Monoclinic Hf4Ni3Au from first principles

Hf4Ni3Au was derived from Hf4Pt3Pd (Pm; itself a constructed crystal) by replacing Pd by Au, then replacing Pt by Ni.

We optimised the atoms and lattice with plane-wave r2SCAN, keeping the symmetry. For comparison we relaxed it with the hybrid HSE06, PBEsol and the machine-learned potential SevenNet-l3i5.

Computing times, on virtual CPUs of a shared AMD EPYC server
Method | k-points | One run
r2SCAN | 7×8×6 | 3.9 min on 1 CPU
PBEsol | 7×8×6 | 2.5 min on 1 CPU
r2SCAN+rVV10 | 7×8×6 | 2.8 min on 1 CPU
HSE06 | 6×7×5 | 1.7 min on 6 CPUs
HISS | 6×7×5 | 98 s on 6 CPUs
SevenNet-l3i5 | n/a | under 1 s on 1 CPU
One run is the wall time to compute the 8-atom cell from scratch, at fixed geometry with those k-points, plus any analysis of its bands, orbitals and charges, which differs between methods.

The properties listed below are for a state with no moment on Ni. HSE06 tends to make a metal's bands too wide and its moments too large, so a GGA is often nearer to measurement. The density of states is a broadened average over interpolated bands, and can be 20% or more from the value at the Fermi level itself.

The crystal is monoclinic (Pm). Its primitive cell in POSCAR format:
Hf4Ni3Au
1.0
5.3544 0 -0.1371
0 4.1147 0
-2.2069 0 6.244
Au Hf Ni
1 4 3
Direct
0.4543 0 0.8634
0.0135 0 0.0041
0.9941 0 0.4874
0.5733 0.5 0.6322
0.5639 0.5 0.1626
0.4457 0 0.3648
0.1039 0.5 0.7701
0.1164 0.5 0.2803

Formation energy (eV/atom): r2SCAN gives −0.479, HSE06 gives −0.454, PBEsol gives −0.483, SevenNet-l3i5 gives −0.494
Volume per atom (Å³): r2SCAN gives 17.04, HSE06 gives 17.15, PBEsol gives 16.74, SevenNet-l3i5 gives 17.32
Bulk modulus (GPa): SevenNet-l3i5 gives 139
Density of states at E_F (states/eV per atom): r2SCAN gives 0.59, HSE06 gives 0.43, PBEsol gives 0.68

It has no band gap in r2SCAN. It has none in HSE06 or HISS either.

At 0 K, SevenNet-l3i5 finds it unstable, with imaginary vibration in a supercell of 64 atoms (down to 43i cm⁻¹).